Relaxed point defects in CuHg2InSe4 (Cm)

Each is one defect in a periodic cell, named by the atoms that it adds and removes. Nearby atoms may have rearranged, and its site needn't be the most stable one. Unless it was free, the lattice is the bulk crystal's, which may come from another functional.

One Se vacancy (Cu6Hg12In6Se23, charge -4), relaxed in r2SCAN+rVV10:
47
Lattice="4.4582 -6.2945 6.46 4.4582 6.2945 6.46 -11.2025 -6.2945 6.376" pbc="T T T"
In -1.685 -2.085 2.959
Se -1.64 -4.178 4.622
Se -1.594 0.015 4.639
Se 2.427 -2.063 5.049
Se 2.389 2.128 5.205
Se -5.507 -4.382 5.439
Hg 0.887 -4.097 5.604
Hg 0.936 -0.002 5.719
Cu -3.343 -4.181 6.451
Cu -3.31 0.012 6.468
Hg -7.101 -6.49 6.627
Se -3.032 -6.294 7.563
Se 4.636 -4.163 7.583
Se 4.653 -0.006 7.591
Se 4.574 4.202 7.582
Se -3.192 -2.092 7.666
Se 0.475 -4.242 8.302
Se 0.461 -0.008 8.363
Hg -8.719 -7.658 8.757
Hg -8.731 -4.927 8.953
In -5.452 -6.236 9.073
Hg -1.082 -2.168 9.24
Hg -1.158 -6.281 9.322
Hg -1.102 2.087 9.342
In 2.816 -4.203 9.395
In 2.815 0.005 9.437
In -5.106 -2.071 9.51
Se -4.918 -8.338 11.013
Se -4.911 -4.182 11.053
Se 2.852 -2.113 11.061
Se -4.865 0.028 11.069
Se 6.806 0.024 11.703
Se -0.89 -2.059 11.779
Se -1.024 -6.313 11.9
Hg 5.32 -2.119 12.149
Hg -2.531 -8.522 12.166
Hg -2.518 -4.076 12.157
Cu -6.719 -8.408 12.672
Cu -6.702 -4.179 12.719
Cu 1.206 -2.118 12.915
Se 1.292 -4.196 14.151
Se -2.999 -4.005 14.839
Se 4.865 -2.101 14.842
Se -3.008 -8.605 14.867
Hg -4.356 -6.308 15.47
In -0.65 -4.186 15.962
Cu -2.24 -6.268 19.187

One Se vacancy (Cu6Hg12In6Se23, charge +1, atomic moments summing to 0.7 μB), relaxed in r2SCAN+rVV10:
47
Lattice="4.4582 -6.2945 6.46 4.4582 6.2945 6.46 -11.2025 -6.2945 6.376" pbc="T T T"
In -1.708 -2.093 3.028
Se -1.599 -4.169 4.657
Se -1.698 -0.002 4.673
Se 2.412 -2.013 5.331
Se 2.413 2.022 5.335
Se -5.455 -4.2 5.361
Hg 0.877 -4.161 5.66
Hg 0.725 0.004 5.691
Cu -3.308 -4.145 6.438
Cu 4.497 -2.085 6.526
Cu -3.395 0.006 6.475
Cu 4.498 2.076 6.533
Se -3.075 -6.3 7.408
Se 4.595 -4.22 7.627
Se -3.177 -2.079 7.645
Se 4.597 4.209 7.634
Se 4.673 -0.006 7.699
Se 0.455 -4.149 8.322
Se 0.482 0.002 8.373
Hg -0.983 -6.296 9.062
Hg -9.149 -8.647 9.225
Hg -9.153 -3.944 9.226
Hg -1.052 -2.073 9.21
Hg -1.049 2.082 9.212
In -5.074 -2.103 9.418
In 2.749 -4.212 9.485
In 2.805 -0.003 9.512
In -4.193 -6.305 9.82
Se -5.079 -8.523 11.108
Se -5.083 -4.083 11.108
Se 2.856 -2.132 11.114
Se -5.042 -0.011 11.052
Se -0.995 -6.288 11.693
Hg -2.523 0.006 11.718
Se 6.836 0.003 11.72
Se -1 -2.088 11.821
Hg -2.577 -8.388 11.994
Hg -2.583 -4.189 11.992
Hg 5.332 -2.123 12.113
Cu 1.148 -2.16 12.897
Cu 8.905 -0.009 12.903
Se 1.282 -4.215 14.114
Se -2.913 -8.483 14.693
Se -2.911 -4.11 14.691
Se 4.917 -2.142 14.778
Hg -4.27 -6.295 15.487
In -0.619 -4.213 15.882

One Se vacancy (Cu6Hg12In6Se23, charge +2), relaxed in HSE06:
47
Lattice="4.4582 -6.2945 6.46 4.4582 6.2945 6.46 -11.2025 -6.2945 6.376" pbc="T T T"
In -1.594 -2.11 3.06
Se -1.548 -4.211 4.665
Se -1.627 -0.005 4.659
Se -5.411 -4.169 5.138
Se 2.361 -2.094 5.271
Se 2.362 2.105 5.271
Hg 0.87 0.006 5.619
Hg 0.896 -4.18 5.772
Cu -11.089 -6.304 6.387
Cu -3.312 -4.246 6.365
Cu 4.435 -2.131 6.515
Cu 4.437 2.112 6.512
Cu -2.99 -0.005 6.682
Se -3.189 -6.303 7.633
Se -3.312 -2.148 7.582
Se 4.678 -4.215 7.701
Se 4.557 -0.007 7.664
Se 4.681 4.2 7.701
Se -7.315 -6.292 8.298
Se 0.457 0.007 8.302
Se 0.493 -4.092 8.444
Hg -0.79 -6.296 8.564
Hg -1.183 -1.969 9.01
Hg -1.169 2.004 9.019
Hg -8.814 -8.432 9.076
Hg -8.816 -4.142 9.075
In -5.011 -6.308 9.449
In -5.096 -2.075 9.45
In 2.859 -4.197 9.517
In 2.744 -0.003 9.509
Se -5.051 -8.416 11.056
Se -5.057 -4.191 11.053
Se 2.903 -2.09 11.122
Se -4.885 -0.013 11.084
Se -0.951 -2.15 11.59
Se 6.86 0.009 11.825
Hg -2.379 -0.017 12.142
Hg 5.354 -2.096 12.203
Hg -2.796 -8.873 12.274
Hg -2.802 -3.737 12.258
Cu 1.139 -2.065 12.828
Se 1.157 -4.158 14.05
Se -2.946 -8.248 14.778
Se -2.936 -4.325 14.773
Se 4.964 -2.196 14.885
Hg -4.699 -6.271 15.686
In -0.629 -4.242 15.915

One Se vacancy (Cu6Hg12In6Se23), relaxed in HSE06:
47
Lattice="4.4582 -6.2945 6.46 4.4582 6.2945 6.46 -11.2025 -6.2945 6.376" pbc="T T T"
In -1.733 -2.111 3.033
Se -1.65 -4.206 4.659
Se -1.628 0.001 4.653
Se 2.329 -2.147 5.242
Se 2.326 2.15 5.244
Se -5.605 -4.029 5.283
Hg 0.885 0 5.602
Hg 0.803 -4.224 5.759
Cu -3.469 -4.256 6.402
Cu -2.951 -0.006 6.732
Se -3.232 -6.299 7.725
Se 4.562 -4.18 7.676
Se -3.181 -2.152 7.67
Se 4.67 -0.005 7.689
Se 4.558 4.172 7.674
Se -7.466 -6.293 8.302
Se 0.5 -0.001 8.321
Se 0.359 -4.313 8.448
Hg -8.916 -8.489 9.02
Hg -8.91 -4.089 9.019
Hg -0.989 -2.069 9.164
Hg -0.985 2.071 9.167
In -5.164 -6.304 9.455
Hg -1.225 -6.304 9.538
In 2.727 -4.183 9.491
In -5.06 -2.137 9.466
In 2.832 -0.002 9.485
Se -4.91 -8.375 11.059
Se -4.915 -4.227 11.059
Se 2.802 -2.09 11.12
Se -4.989 -0.005 11.05
Se -1.148 -2.277 11.742
Se 6.779 0.003 11.697
Hg -2.137 -7.773 11.922
Hg -2.154 -4.821 11.911
Hg -2.493 -0.008 12.129
Hg 5.256 -2.066 12.204
Cu -6.71 -8.368 12.784
Cu -6.716 -4.232 12.787
Cu 0.985 -2.053 12.873
Cu 8.896 -0.004 12.921
Se 1.281 -4.155 14.133
Se -2.816 -8.361 14.562
Se -2.815 -4.217 14.553
Se 4.817 -1.983 14.902
Hg -4.279 -6.282 15.479
In -0.602 -4.169 15.923

One Se vacancy (Cu6Hg12In6Se23, charge -2), relaxed in HSE06:
47
Lattice="4.4582 -6.2945 6.46 4.4582 6.2945 6.46 -11.2025 -6.2945 6.376" pbc="T T T"
In -1.706 -2.171 2.981
Se -1.68 -0.007 4.602
Se -1.639 -4.209 4.664
Se 2.351 2.053 5.232
Se -5.695 -3.957 5.259
Se 2.32 -2.068 5.273
Hg 0.775 0.007 5.63
Hg 0.856 -4.182 5.758
Cu -3.532 -4.215 6.349
Cu -2.984 0.003 6.712
Se -3.288 -6.284 7.585
Se 4.609 -4.176 7.676
Se -3.208 -2.142 7.664
Se 4.671 0.002 7.719
Se 4.625 4.176 7.677
Se -7.45 -6.292 8.273
Se 0.409 -4.288 8.378
Se 0.453 -0.008 8.377
Hg -8.84 -4.092 9.018
Hg -8.856 -8.475 9.061
Hg -0.983 2.137 9.15
Hg -0.989 -2.145 9.157
In -5.111 -6.289 9.369
In 2.733 -4.144 9.443
In -5.061 -2.142 9.503
In 2.808 -0.004 9.494
Hg -1.119 -6.349 9.623
Se -4.917 -4.251 11.049
Se -4.914 -8.322 11.056
Se 2.812 -2.096 11.119
Se -4.963 0.004 11.064
Se -1.238 -2.347 11.729
Se 6.781 -0.009 11.712
Hg -2.213 -7.673 11.989
Hg -2.252 -4.917 12.055
Hg -2.439 -0.008 12.115
Hg 5.319 -2.147 12.179
Cu -6.708 -8.361 12.786
Cu -6.696 -4.226 12.784
Cu 0.925 -2.066 12.825
Cu 8.914 -0.002 12.915
Se 1.252 -4.148 14.128
Se -2.821 -8.382 14.632
Se -2.835 -4.173 14.688
Se 4.906 -2.057 14.797
Hg -4.269 -6.291 15.506
In -0.593 -4.141 15.974

One Se vacancy (Cu6Hg12In6Se23, charge -1, atomic moments summing to 0.7 μB), relaxed in HSE06:
47
Lattice="4.4582 -6.2945 6.46 4.4582 6.2945 6.46 -11.2025 -6.2945 6.376" pbc="T T T"
In -1.718 -2.138 3.008
Se -1.648 -0.003 4.63
Se -1.643 -4.206 4.663
Se 2.335 2.111 5.246
Se -5.655 -3.988 5.273
Se 2.327 -2.113 5.26
Hg 0.842 0.002 5.608
Hg 0.827 -4.202 5.769
Cu -3.503 -4.225 6.37
Cu -2.968 -0.002 6.72
Se -3.291 -6.292 7.636
Se 4.587 -4.177 7.678
Se -3.194 -2.145 7.671
Se 4.674 -0.002 7.704
Se 4.592 4.174 7.676
Se -7.467 -6.293 8.296
Se 0.482 -0.005 8.346
Se 0.388 -4.292 8.415
Hg -8.887 -8.496 9.04
Hg -8.877 -4.083 9.026
Hg -0.984 -2.098 9.164
Hg -0.98 2.094 9.162
In -5.147 -6.295 9.418
Hg -1.223 -6.322 9.509
In 2.733 -4.165 9.467
In -5.061 -2.144 9.486
In 2.824 -0.003 9.491
Se -4.906 -8.349 11.058
Se -4.907 -4.24 11.057
Se 2.809 -2.093 11.121
Se -4.979 -0.001 11.057
Se -1.2 -2.317 11.736
Se 6.778 0 11.706
Hg -2.147 -7.712 11.958
Hg -2.161 -4.889 11.979
Hg -2.476 -0.008 12.134
Hg 5.285 -2.099 12.206
Cu -6.703 -8.363 12.784
Cu -6.702 -4.231 12.784
Cu 0.95 -2.072 12.842
Cu 8.903 -0.002 12.919
Se 1.266 -4.153 14.135
Se -2.82 -8.378 14.605
Se -2.826 -4.193 14.617
Se 4.861 -2.024 14.856
Hg -4.269 -6.286 15.493
In -0.602 -4.153 15.948

One Cu vacancy (Cu5Hg12In6Se24, charge -1), relaxed in HSE06:
47
Lattice="4.4582 -6.2945 6.46 4.4582 6.2945 6.46 -11.2025 -6.2945 6.376" pbc="T T T"
In -1.637 -2.13 2.994
Se -1.621 -0.007 4.616
Se -1.589 -4.213 4.652
Se -5.495 -4.213 5.262
Se 2.349 -2.109 5.291
Se 2.345 2.099 5.298
Hg 0.911 -4.292 5.643
Hg 0.835 -0.008 5.642
Cu -3.355 -4.219 6.432
Cu -3.353 -0.004 6.434
Cu 4.466 -2.132 6.535
Cu 4.466 2.131 6.535
Se -3.168 -2.113 7.643
Se -3.177 -6.299 7.682
Se 4.626 -4.249 7.656
Se 4.656 -0.002 7.692
Se 4.624 4.251 7.651
Se -7.381 -6.296 8.313
Se 0.484 -4.183 8.336
Se 0.478 0.003 8.336
Hg -8.949 -8.416 9.078
Hg -0.99 -6.292 9.136
Hg -8.945 -4.177 9.085
Hg -1.021 -2.097 9.147
Hg -1.022 2.113 9.147
In -5.075 -6.3 9.437
In -5.036 -2.072 9.428
In 2.817 -4.184 9.453
In 2.787 -0.005 9.477
Se -5.032 -0.005 11.049
Se -4.993 -8.407 11.051
Se -4.996 -4.19 11.05
Se 2.851 -2.093 11.11
Se -1.03 -6.293 11.715
Se -1.046 -2.08 11.722
Se 6.965 -0.017 11.809
Hg -2.545 -8.395 12.107
Hg -2.551 -4.193 12.108
Hg 5.343 -2.022 12.092
Hg -2.619 0.005 12.083
Cu 1.086 -2.087 12.898
Se 1.288 -4.19 14.105
Se -2.897 -8.395 14.767
Se -2.899 -4.199 14.769
Se 4.945 -2.106 14.794
Hg -4.44 -6.296 15.623
In -0.579 -4.235 15.891

One Cu vacancy (Cu5Hg12In6Se24, atomic moments summing to 0.8 μB), relaxed in HSE06:
47
Lattice="4.4582 -6.2945 6.46 4.4582 6.2945 6.46 -11.2025 -6.2945 6.376" pbc="T T T"
In -1.652 -2.143 3.013
Se -1.616 -0.006 4.599
Se -1.576 -4.216 4.667
Se -5.489 -4.207 5.262
Se 2.331 -2.101 5.259
Se 2.332 2.09 5.262
Hg 0.907 -4.317 5.673
Hg 0.809 -0.006 5.685
Cu -3.35 -4.22 6.427
Cu -3.345 -0.004 6.424
Cu 4.394 -2.053 6.5
Cu 4.397 2.039 6.499
Se -3.163 -2.11 7.624
Se -3.168 -6.299 7.661
Se 4.627 -4.136 7.667
Se 4.627 4.126 7.663
Se 4.697 -0.007 7.759
Se -7.386 -6.294 8.282
Se 0.487 -4.175 8.341
Se 0.48 0.004 8.347
Hg -8.884 -8.413 9.039
Hg -8.881 -4.171 9.042
Hg -0.997 -6.291 9.128
Hg -1.046 -2.096 9.145
Hg -1.049 2.11 9.146
In -5.065 -6.301 9.412
In -5.02 -2.066 9.415
In 2.804 -4.168 9.473
In 2.769 -0.007 9.511
Se -4.999 -8.402 11.032
Se -5 -4.196 11.028
Se -5.035 -0.002 11.039
Se 2.876 -2.091 11.128
Se -1.021 -6.292 11.709
Se -1.035 -2.085 11.72
Se 7.006 -0.01 11.85
Hg -2.602 0.004 12.031
Hg -2.542 -8.388 12.06
Hg -2.545 -4.198 12.059
Hg 5.357 -1.992 12.13
Cu 1.099 -2.084 12.889
Se 1.292 -4.192 14.085
Se -2.886 -8.389 14.74
Se -2.887 -4.201 14.742
Se 4.946 -2.114 14.802
Hg -4.318 -6.292 15.659
In -0.564 -4.236 15.877

In in place of one Cu atom (Cu5Hg12In7Se24), loosely relaxed in r2SCAN+rVV10:
48
Lattice="4.4582 -6.2945 6.46 4.4582 6.2945 6.46 -11.2025 -6.2945 6.376" pbc="T T T"
In -1.809 -2.208 3.2
Se -1.627 -0.004 4.669
Se -1.622 -4.333 4.764
Se -5.456 -4.148 5.264
Se 2.358 -2.092 5.378
Se 2.352 2.098 5.366
Hg 0.87 -4.237 5.709
Hg 0.811 0.001 5.688
Cu -3.382 -4.297 6.433
Cu -3.351 -0.014 6.404
In -10.504 -6.32 6.664
Se -3.043 -2.155 7.453
Se -3.263 -6.308 7.717
Se 4.807 -0.004 7.686
Se 4.532 -3.805 7.958
Se 4.535 3.77 7.977
Se -7.493 -6.296 8.273
Se 0.426 -4.234 8.39
Se 0.531 0.005 8.368
Hg -1.039 -2.073 9.14
Hg -1.042 2.081 9.138
Hg -8.856 -8.464 9.18
Hg -1.134 -6.287 9.232
Hg -8.865 -4.127 9.167
In -4.955 -2.178 9.169
In 2.889 0.005 9.429
In -5.179 -6.291 9.451
In 2.654 -4.099 9.655
Se -4.673 0.007 10.552
Se -5.059 -8.449 11.006
Se -5.052 -4.137 11.011
Se 2.854 -1.964 11.207
Se -0.998 -2.124 11.723
Se -1.04 -6.287 11.812
Se 6.99 0.01 11.88
Hg -2.62 -8.376 12.008
Hg -2.613 -4.192 12.019
Hg -2.457 0.013 12.085
Hg 5.341 -2.043 12.178
Cu -6.719 -8.28 12.798
Cu -6.731 -4.322 12.787
Cu 1.089 -2.016 12.868
Se 1.419 -4.155 13.899
Se -2.892 -8.416 14.702
Se -2.891 -4.176 14.709
Se 4.882 -2.051 14.852
In -0.491 -4.109 15.618
Hg -4.3 -6.301 15.667

In in place of one Cu atom (Cu5Hg12In7Se24, charge +2), relaxed in HSE06:
48
Lattice="4.4582 -6.2945 6.46 4.4582 6.2945 6.46 -11.2025 -6.2945 6.376" pbc="T T T"
In -1.757 -2.105 3.092
Se -1.622 -4.213 4.645
Se -1.611 -0.004 4.67
Se -5.444 -4.126 5.231
Se 2.366 -2.068 5.321
Se 2.365 2.081 5.324
Hg 0.821 0.006 5.702
Hg 0.755 -4.019 5.752
Cu -3.339 -4.2 6.45
Cu -3.363 -0.007 6.436
Se -3.211 -6.303 7.63
Se -3.157 -2.096 7.631
Se 4.682 -0.007 7.711
Se 4.678 -4.12 7.818
Se 4.679 4.11 7.815
Se -7.357 -6.29 8.261
Se 0.439 -4.221 8.366
Se 0.494 0.007 8.35
Hg -1.026 -2.067 9.123
Hg -1.018 2.09 9.12
Hg -8.681 -8.401 9.153
Hg -1.127 -6.284 9.164
Hg -8.679 -4.177 9.155
In -5.046 -6.299 9.428
In -5.034 -2.17 9.365
In 2.807 -0.006 9.466
In 2.7 -4.202 9.552
Se -5.013 -8.393 11.041
Se -5.014 -4.201 11.04
Se -4.846 -0.003 10.969
Se 2.83 -2.09 11.106
Se -1.03 -6.283 11.726
Se -0.992 -2.145 11.694
Se 6.594 0.006 11.689
Hg -2.556 -8.368 11.991
Hg -2.559 -4.198 11.995
Hg -2.307 0.016 12.118
Hg 5.208 -2.261 12.205
Cu -6.715 -8.366 12.847
Cu -6.711 -4.238 12.848
Cu 1.112 -2.115 12.91
In 8.873 -0.005 12.862
Se 1.304 -4.212 14.093
Se -2.884 -8.387 14.696
Se -2.883 -4.194 14.7
Se 4.901 -2.055 14.822
Hg -4.308 -6.29 15.473
In -0.573 -4.132 15.827

In in place of one Cu atom (Cu5Hg12In7Se24, charge +1, atomic moments summing to 0.7 μB), loosely relaxed in HSE06:
48
Lattice="4.4582 -6.2945 6.46 4.4582 6.2945 6.46 -11.2025 -6.2945 6.376" pbc="T T T"
In -1.732 -2.145 3.146
Se -1.612 -4.26 4.693
Se -1.599 -0.003 4.683
Se -5.454 -4.141 5.231
Se 2.365 -2.081 5.339
Se 2.367 2.092 5.339
Hg 0.829 0.008 5.721
Hg 0.781 -4.064 5.794
Cu -3.352 -4.22 6.439
Cu -3.366 -0.008 6.428
Se -3.106 -2.115 7.574
Se -3.228 -6.302 7.65
Se 4.714 -0.008 7.701
Se 4.649 -4.076 7.86
Se 4.649 4.058 7.864
Se -7.379 -6.297 8.289
Se 0.468 -4.229 8.407
Se 0.537 0.002 8.375
Hg -1.013 -2.065 9.115
Hg -1.01 2.075 9.112
Hg -8.719 -8.435 9.161
Hg -1.13 -6.288 9.164
Hg -8.715 -4.158 9.161
In -4.966 -2.147 9.342
In -5.066 -6.299 9.449
In 2.864 -0.004 9.48
In 2.728 -4.159 9.606
Se -4.805 -0.001 10.898
Se -5.022 -8.411 11.033
Se -5.017 -4.185 11.034
Se 2.85 -2.04 11.151
Se -1.043 -6.286 11.735
Se -0.998 -2.136 11.693
Se 6.633 0.011 11.694
Hg -2.573 -8.383 12.005
Hg -2.571 -4.186 12.015
Hg -2.361 0.012 12.136
Hg 5.251 -2.208 12.25
Cu -6.709 -8.369 12.85
Cu -6.704 -4.24 12.849
In -6.712 -0.012 12.802
Cu 1.106 -2.09 12.895
Se 1.356 -4.193 14.03
Se -2.846 -8.404 14.711
Se -2.847 -4.19 14.718
Se 4.924 -2.055 14.864
Hg -4.269 -6.3 15.48
In -0.505 -4.155 15.798

In in place of one Cu atom (Cu5Hg12In7Se24), relaxed in HSE06:
48
Lattice="4.4582 -6.2945 6.46 4.4582 6.2945 6.46 -11.2025 -6.2945 6.376" pbc="T T T"
In -1.789 -2.188 3.198
Se -1.593 -4.314 4.744
Se -1.615 -0.001 4.676
Se -5.492 -4.153 5.23
Se 2.321 2.104 5.345
Se 2.319 -2.095 5.354
Hg 0.877 -4.241 5.749
Hg 0.815 0.006 5.721
Cu -3.39 -4.307 6.41
Cu -3.371 -0.015 6.41
In -10.51 -6.326 6.653
Se -3.057 -2.167 7.475
Se -3.258 -6.308 7.735
Se 4.791 -0.01 7.716
Se 4.544 -3.84 7.941
Se 4.548 3.793 7.972
Se -7.479 -6.294 8.289
Se 0.437 -4.222 8.411
Se 0.536 0.005 8.384
Hg -1.033 -2.068 9.115
Hg -1.035 2.08 9.115
Hg -8.858 -8.459 9.165
Hg -1.112 -6.284 9.205
Hg -8.868 -4.127 9.155
In -4.957 -2.168 9.186
In 2.889 -0.001 9.45
In -5.162 -6.292 9.457
In 2.677 -4.111 9.654
Se -4.648 0.008 10.563
Se -5.032 -8.445 10.98
Se -5.028 -4.141 10.984
Se 2.877 -1.983 11.198
Se -1.035 -2.119 11.691
Se -1.076 -6.285 11.779
Se 6.941 0.01 11.848
Hg -2.62 -8.381 12.037
Hg -2.615 -4.184 12.045
Hg -2.454 0.014 12.118
Hg 5.35 -2.039 12.217
Cu -6.732 -8.287 12.778
Cu -6.735 -4.327 12.773
Cu 1.074 -2.015 12.854
Se 1.407 -4.147 13.928
Se -2.887 -8.412 14.715
Se -2.887 -4.175 14.718
Se 4.892 -2.06 14.872
In -0.494 -4.118 15.635
Hg -4.292 -6.297 15.655

Cu in place of one Hg atom (Cu7Hg11In6Se24, charge +1), relaxed in r2SCAN+rVV10:
48
Lattice="4.4582 -6.2945 6.46 4.4582 6.2945 6.46 -11.2025 -6.2945 6.376" pbc="T T T"
In -1.657 -2.056 3.078
Se -1.607 -4.21 4.658
Se -1.401 -0.004 4.749
Se -5.449 -4.194 5.236
Se 2.24 -1.9 5.363
Se 2.236 1.901 5.356
Hg 0.868 -4.139 5.715
Cu 0.828 0 5.717
Cu -3.356 -4.189 6.411
Cu -3.26 -0.007 6.381
Cu 4.408 -6.29 6.517
Cu 4.324 -2.061 6.474
Cu 4.32 2.066 6.466
Se -3.2 -6.297 7.618
Se -3.159 -2.099 7.626
Se 4.637 -4.169 7.671
Se 4.694 0.004 7.692
Se 4.638 4.17 7.666
Se 0.522 0.002 8.119
Se -7.394 -6.291 8.264
Se 0.482 -4.222 8.375
Hg -0.957 -2.019 9.104
Hg -0.962 2.022 9.106
Hg -8.875 -8.377 9.158
Hg -1.096 -6.295 9.182
Hg -8.872 -4.203 9.155
In -5.094 -6.297 9.43
In -5.051 -2.102 9.431
In 2.752 -0.002 9.448
In 2.798 -4.247 9.54
Se -5.044 -8.39 11.079
Se -5.042 -4.201 11.077
Se 2.852 -2.087 11.117
Se -5.025 0 11.074
Se -0.992 -2.103 11.693
Se -0.967 -6.297 11.761
Se 6.821 0.001 11.775
Hg -2.559 -8.391 12.029
Hg -2.559 -4.204 12.024
Hg -2.545 -0.002 12.037
Hg 5.325 -2.155 12.176
Cu 1.1 -2.109 12.865
Se 1.298 -4.202 14.08
Se -2.907 -8.429 14.743
Se -2.906 -4.151 14.74
Se 4.941 -2.072 14.837
Hg -4.313 -6.286 15.55
In -0.592 -4.197 15.889

Cu in place of one Hg atom (Cu7Hg11In6Se24, atomic moments summing to 0.9 μB), relaxed in r2SCAN+rVV10:
48
Lattice="4.4582 -6.2945 6.46 4.4582 6.2945 6.46 -11.2025 -6.2945 6.376" pbc="T T T"
Cu -0.009 0.005 0.038
In -1.743 -2.092 3.004
Se -1.624 -4.193 4.644
Se -1.628 -0.002 4.665
Se -5.429 -4.224 5.29
Se 2.393 -2.108 5.326
Se 2.39 2.115 5.325
Hg 0.854 0.003 5.615
Hg 0.826 -4.174 5.759
Cu -3.336 -4.265 6.476
Se -3.185 -2.094 7.611
Se 4.617 -4.19 7.675
Se 4.653 0.005 7.675
Se 4.618 4.201 7.679
Se -2.968 -6.296 7.768
Se -7.344 -6.292 8.326
Se 0.471 0.001 8.316
Se 0.352 -4.332 8.402
Cu -0.908 -6.292 9.012
Hg -8.898 -8.401 9.111
Hg -8.902 -4.182 9.11
Hg -1.018 -2.115 9.148
Hg -1.018 2.121 9.147
In -4.988 -6.299 9.422
In -5.07 -2.115 9.436
In 2.716 -4.209 9.463
In 2.784 -0.006 9.482
Se -4.979 -8.4 11.085
Se -4.985 -4.196 11.088
Se 2.828 -2.106 11.108
Se -5.03 -0.005 11.079
Se -0.936 -6.298 11.388
Se -0.974 -2.079 11.752
Se 6.81 0.003 11.793
Hg -2.456 -8.325 12.037
Hg -2.462 -4.274 12.03
Hg -2.576 -0.004 12.103
Hg 5.279 -2.113 12.215
Cu 0.974 -6.294 12.824
Cu -6.706 -8.382 12.865
Cu -6.714 -4.192 12.87
Cu 1.117 -2.032 12.942
Se 1.273 -4.204 14.074
Se -2.909 -8.385 14.715
Se -2.907 -4.2 14.712
Se 4.811 -1.959 14.859
Hg -4.417 -6.287 15.592
In -0.613 -4.194 15.897

Cu in place of one Hg atom (Cu7Hg11In6Se24, charge +1), relaxed in HSE06:
48
Lattice="4.4582 -6.2945 6.46 4.4582 6.2945 6.46 -11.2025 -6.2945 6.376" pbc="T T T"
In -1.701 -2.085 2.992
Se -1.617 -4.191 4.617
Se -1.601 -0.002 4.637
Se -5.46 -4.217 5.228
Se 2.346 -2.113 5.294
Se 2.353 2.113 5.292
Hg 0.86 0.004 5.641
Hg 0.825 -4.186 5.754
Cu -3.38 -4.263 6.447
Cu 4.42 -6.296 6.467
Se -3.178 -2.103 7.626
Se 4.631 -4.196 7.683
Se 4.666 -0.002 7.676
Se 4.633 4.193 7.684
Se -2.987 -6.298 7.758
Se -7.321 -6.294 8.328
Se 0.484 0 8.321
Se 0.377 -4.338 8.392
Cu -0.907 -6.297 8.996
Hg -8.871 -8.397 9.077
Hg -8.873 -4.188 9.076
Hg -0.984 -2.12 9.096
Hg -0.984 2.124 9.096
In -4.981 -6.299 9.429
In -5.061 -2.117 9.444
In 2.757 -4.214 9.453
In 2.822 -0.004 9.468
Se -4.994 -0.004 11.045
Se -4.945 -8.395 11.053
Se -4.945 -4.201 11.053
Se 2.841 -2.108 11.078
Se -0.952 -6.299 11.389
Se -1.004 -2.083 11.688
Se 6.775 0 11.747
Hg -2.463 -8.322 12.078
Hg -2.463 -4.275 12.075
Hg -2.581 -0.004 12.132
Hg 5.286 -2.11 12.209
Cu -6.738 -8.391 12.833
Cu 0.969 -6.298 12.816
Cu -6.732 -4.2 12.835
Cu 1.076 -2.035 12.908
Se 1.281 -4.197 14.085
Se -2.886 -8.389 14.726
Se -2.885 -4.199 14.724
Se 4.838 -1.96 14.846
Hg -4.389 -6.291 15.548
In -0.602 -4.188 15.903

Cu in place of one Hg atom (Cu7Hg11In6Se24, atomic moments summing to 0.9 μB), relaxed in HSE06:
48
Lattice="4.4582 -6.2945 6.46 4.4582 6.2945 6.46 -11.2025 -6.2945 6.376" pbc="T T T"
In -1.73 -2.092 3.005
Se -1.618 -4.191 4.641
Se -1.612 0.001 4.644
Se -5.477 -4.214 5.255
Se 2.354 -2.107 5.293
Se 2.356 2.117 5.294
Hg 0.855 0.005 5.651
Hg 0.829 -4.175 5.792
Cu 4.443 -6.297 6.47
Cu -3.375 -4.268 6.47
Se -3.191 -2.101 7.647
Se 4.622 -4.198 7.693
Se 4.657 -0.003 7.691
Se 4.624 4.194 7.693
Se -2.997 -6.298 7.774
Se -7.33 -6.289 8.343
Se 0.473 0.003 8.338
Se 0.363 -4.324 8.417
Cu -0.917 -6.294 9.013
Hg -8.882 -8.401 9.085
Hg -8.884 -4.176 9.086
Hg -1.005 -2.114 9.124
Hg -1.006 2.126 9.124
In -4.976 -6.3 9.425
In -5.061 -2.116 9.442
In 2.728 -4.203 9.465
In 2.797 -0.002 9.486
Se -4.992 -0.002 11.049
Se -4.945 -8.394 11.059
Se -4.949 -4.2 11.057
Se 2.835 -2.103 11.102
Se -0.973 -6.297 11.412
Se -1.024 -2.084 11.715
Se 6.771 0.004 11.763
Hg -2.446 -8.316 12.078
Hg -2.451 -4.279 12.071
Hg -2.568 -0.001 12.144
Hg 5.284 -2.11 12.246
Cu -6.713 -8.391 12.841
Cu 0.963 -6.3 12.834
Cu -6.713 -4.204 12.844
Cu 1.075 -2.036 12.934
Se 1.266 -4.203 14.106
Se -2.893 -8.381 14.727
Se -2.891 -4.199 14.725
Se 4.824 -1.969 14.872
Hg -4.402 -6.286 15.569
In -0.603 -4.185 15.904
